Relaxed structures: Im-3m Nb(110) on Fd-3m C(110)

9 cells of Nb(110) on 8 of C(110), with [1-1-1] along [1-1-2]; the film is strained by +1.8% and +1.8% in the plane and −2.8% along its normal. The learned potential PET-MAD placed the film on the substrate, for up to three pairs of terminations. DFT then relaxed up to 6 Å on each side of the interface, with the rest of the substrate held and the rest of the film rigid, and the same atoms of each slab alone.

The strained slab of Im-3m Nb(110) alone (Nb45), relaxed in r2SCAN+rVV10:
45
Lattice="5.0329 7.1176 0 -5.0329 7.1176 0 0 0 22.4" pbc="T T F"
Nb 0.501 0.821 6.744
Nb 2.179 3.194 6.742
Nb -0.618 3.983 6.743
Nb 3.853 5.564 6.743
Nb 1.061 6.356 6.743
Nb -1.735 7.147 6.743
Nb 2.738 8.73 6.742
Nb -0.057 9.52 6.743
Nb 1.622 11.892 6.744
Nb -0.059 2.408 8.939
Nb 1.618 4.78 8.939
Nb -1.177 5.571 8.939
Nb -3.974 6.362 8.938
Nb 3.296 7.153 8.938
Nb 0.501 7.944 8.938
Nb -2.295 8.735 8.938
Nb 2.178 10.316 8.939
Nb -0.618 11.107 8.938
Nb 0.498 0.832 11.201
Nb 2.175 3.204 11.201
Nb -0.621 3.995 11.201
Nb 3.853 5.577 11.201
Nb 1.057 6.367 11.201
Nb -1.739 7.158 11.201
Nb 2.735 8.74 11.201
Nb -0.062 9.531 11.201
Nb 1.616 11.903 11.201
Nb -0.059 2.412 13.494
Nb 1.619 4.784 13.494
Nb -1.177 5.575 13.494
Nb -3.973 6.366 13.494
Nb 3.296 7.157 13.494
Nb 0.5 7.948 13.494
Nb -2.296 8.739 13.494
Nb 2.178 10.32 13.494
Nb -0.618 11.111 13.494
Nb 0.503 0.827 15.665
Nb 2.181 3.199 15.665
Nb -0.615 3.99 15.665
Nb 3.859 5.572 15.665
Nb 1.063 6.362 15.665
Nb -1.734 7.153 15.665
Nb 2.74 8.735 15.665
Nb -0.056 9.526 15.665
Nb 1.622 11.898 15.665
